Relaxed crystal structures

Cd6(SH)S5Cl (P21/m), relaxed in HSE06+D3:
{"group": "P2_1/m", "cell": {"a": 4.115, "b": 4.115, "c": 39.107, "beta": 89.38}, "sites": [["H", "2e", 0.5883, 0.25, 0.0225], ["S", "2e", 0.2734, 0.25, 0.032], ["Cd", "2e", 0.296, 0.75, 0.0696], ["S", "2e", 0.7915, 0.75, 0.1067], ["Cd", "2e", 0.7868, 0.25, 0.1438], ["S", "2e", 0.2831, 0.25, 0.1809], ["Cd", "2e", 0.2795, 0.75, 0.2179], ["S", "2e", 0.7756, 0.75, 0.2549], ["Cd", "2e", 0.7718, 0.25, 0.2919], ["S", "2e", 0.2679, 0.25, 0.329], ["Cd", "2e", 0.264, 0.75, 0.366], ["S", "2e", 0.7602, 0.75, 0.4031], ["Cd", "2e", 0.7562, 0.25, 0.4399], ["Cl", "2e", 0.2526, 0.25, 0.4752]]}

Cd6(SH)S5Cl (Pmc21), relaxed in HSE06+D3:
{"group": "Pmc2_1", "cell": {"a": 4.142, "b": 23.443, "c": 6.749}, "sites": [["Cd", "2a", 0, 0.0456, 0.0377], ["S", "2a", 0, 0.0552, 0.4101], ["Cd", "2b", 0.5, 0.1049, 0.5366], ["S", "2b", 0.5, 0.0941, 0.9089], ["Cd", "2b", 0.5, 0.194, 0.0395], ["S", "2b", 0.5, 0.2063, 0.411], ["Cd", "2a", 0, 0.2572, 0.5366], ["S", "2a", 0, 0.241, 0.9069], ["Cd", "2a", 0, 0.3401, 0.0474], ["S", "2a", 0, 0.3593, 0.4086], ["Cd", "2b", 0.5, 0.4178, 0.5], ["S", "2b", 0.5, 0.3758, 0.871], ["Cl", "2b", 0.5, 0.4873, 0.1951], ["H", "2b", 0.5, 0.4273, 0.964]]}

Cd5(SH)S4Cl (Pmn21), relaxed in HSE06+D3:
{"group": "Pmn2_1", "cell": {"a": 4.15, "b": 19.572, "c": 6.666}, "sites": [["Cd", "2a", 0, 0.0361, 0], ["Cd", "2a", 0, 0.1436, 0.4982], ["Cd", "2a", 0, 0.4126, 0.0245], ["Cd", "2a", 0, 0.68, 0.9873], ["Cd", "2a", 0, 0.7811, 0.5017], ["H", "2a", 0, 0.4277, 0.5531], ["S", "2a", 0, 0.0232, 0.6241], ["S", "2a", 0, 0.1576, 0.1229], ["S", "2a", 0, 0.3676, 0.6534], ["S", "2a", 0, 0.6588, 0.622], ["S", "2a", 0, 0.7986, 0.1265], ["Cl", "2a", 0, 0.5014, 0.3059]]}

Cd5(SH)S4Br (Pmn21), relaxed in HSE06+D3:
{"group": "Pmn2_1", "cell": {"a": 4.153, "b": 19.77, "c": 6.704}, "sites": [["Cd", "2a", 0, 0.0358, -0.0019], ["Cd", "2a", 0, 0.1414, 0.4965], ["Cd", "2a", 0, 0.4078, 0.0246], ["Cd", "2a", 0, 0.6847, 0.9858], ["Cd", "2a", 0, 0.7839, 0.5], ["H", "2a", 0, 0.4212, 0.5602], ["S", "2a", 0, 0.0224, 0.6241], ["S", "2a", 0, 0.1559, 0.123], ["S", "2a", 0, 0.3607, 0.6552], ["S", "2a", 0, 0.663, 0.6229], ["S", "2a", 0, 0.802, 0.1268], ["Br", "2a", 0, 0.5023, 0.3168]]}

Cd5(SH)S4Cl (Pmn21), relaxed in HSE06+D3:
{"group": "Pmn2_1", "cell": {"a": 4.036, "b": 22.628, "c": 5.94}, "sites": [["Cd", "2a", 0, 0.0469, 0.0002], ["S", "2a", 0, 0.9565, 0.7524], ["Cd", "2a", 0, 0.8672, 0.0019], ["S", "2a", 0, 0.1372, 0.7539], ["Cd", "2a", 0, 0.2286, 0], ["S", "2a", 0, 0.7775, 0.751], ["Cd", "2a", 0, 0.6905, 0.0107], ["S", "2a", 0, 0.3197, 0.7556], ["Cd", "2a", 0, 0.4214, 0.961], ["S", "2a", 0, 0.6087, 0.7171], ["H", "2a", 0, 0.5637, 0.865], ["Cl", "2a", 0, 0.5262, 0.2313]]}

Cd5Zn(SH)S5Cl (Cmc21), relaxed in HSE06+D3:
{"group": "Cmc2_1", "cell": {"a": 4.051, "b": 46.306, "c": 6.577}, "sites": [["Cd", "4a", 0, 0.0246, 0.0448], ["S", "4a", 0, 0.0267, 0.4257], ["Cd", "4a", 0, 0.5538, 0.5439], ["S", "4a", 0, 0.5515, 0.9249], ["Cd", "4a", 0, 0.6025, 0.0461], ["S", "4a", 0, 0.6053, 0.4266], ["Cd", "4a", 0, 0.1336, 0.538], ["S", "4a", 0, 0.1288, 0.921], ["Zn", "4a", 0, 0.1751, 0.049], ["S", "4a", 0, 0.1839, 0.3936], ["Cd", "4a", 0, 0.7137, 0.5203], ["S", "4a", 0, 0.6925, 0.9015], ["H", "4a", 0, 0.7187, 0.992], ["Cl", "4a", 0, 0.7525, 0.2218]]}

Cd5(SH)S4Cl (Pmn21), relaxed in HSE06+D3:
{"group": "Pmn2_1", "cell": {"a": 4.057, "b": 45.448, "c": 5.892}, "sites": [["Cd", "2a", 0, 0.0226, 0.0012], ["S", "2a", 0, 0.9776, 0.7534], ["Cd", "2a", 0, 0.9326, 0.0014], ["S", "2a", 0, 0.0677, 0.7536], ["Cd", "2a", 0, 0.1128, 0.0008], ["S", "2a", 0, 0.8876, 0.753], ["Cd", "2a", 0, 0.8428, 0.0016], ["S", "2a", 0, 0.1579, 0.7537], ["Cd", "2a", 0, 0.2033, 0], ["S", "2a", 0, 0.7979, 0.7521], ["Cd", "2a", 0, 0.7534, 0.0026], ["S", "2a", 0, 0.2485, 0.7544], ["Cd", "2a", 0, 0.2944, -0.0007], ["S", "2a", 0, 0.7089, 0.7501], ["Cd", "2a", 0, 0.6656, 0.0116], ["S", "2a", 0, 0.34, 0.7554], ["Cd", "2a", 0, 0.3909, 0.9634], ["S", "2a", 0, 0.625, 0.7146], ["H", "2a", 0, 0.6028, 0.8648], ["Cl", "2a", 0, 0.583, 0.2276], ["Cd", "2a", 0, 0.5335, 0.9685], ["S", "2a", 0, 0.487, 0.7038], ["H", "2a", 0, 0.4675, 0.8764], ["Cl", "2a", 0, 0.4416, 0.2237]]}

Cd5(SH)S4Cl (Pm), relaxed in HSE06+D3:
{"group": "Pm", "cell": {"a": 4.095, "b": 4.127, "c": 16.728, "beta": 89.17}, "sites": [["H", "1a", 0.56, 0, 0.042], ["S", "1a", 0.2512, 0, 0.0701], ["Cd", "1b", 0.2888, 0.5, 0.1559], ["S", "1b", 0.7812, 0.5, 0.2445], ["Cd", "1a", 0.7733, 0, 0.3298], ["S", "1a", 0.2684, 0, 0.4181], ["Cd", "1b", 0.2637, 0.5, 0.5032], ["S", "1b", 0.7585, 0.5, 0.5915], ["Cd", "1a", 0.7532, 0, 0.6766], ["S", "1a", 0.248, 0, 0.765], ["Cd", "1b", 0.2435, 0.5, 0.8496], ["Cl", "1b", 0.7385, 0.5, 0.9346]]}
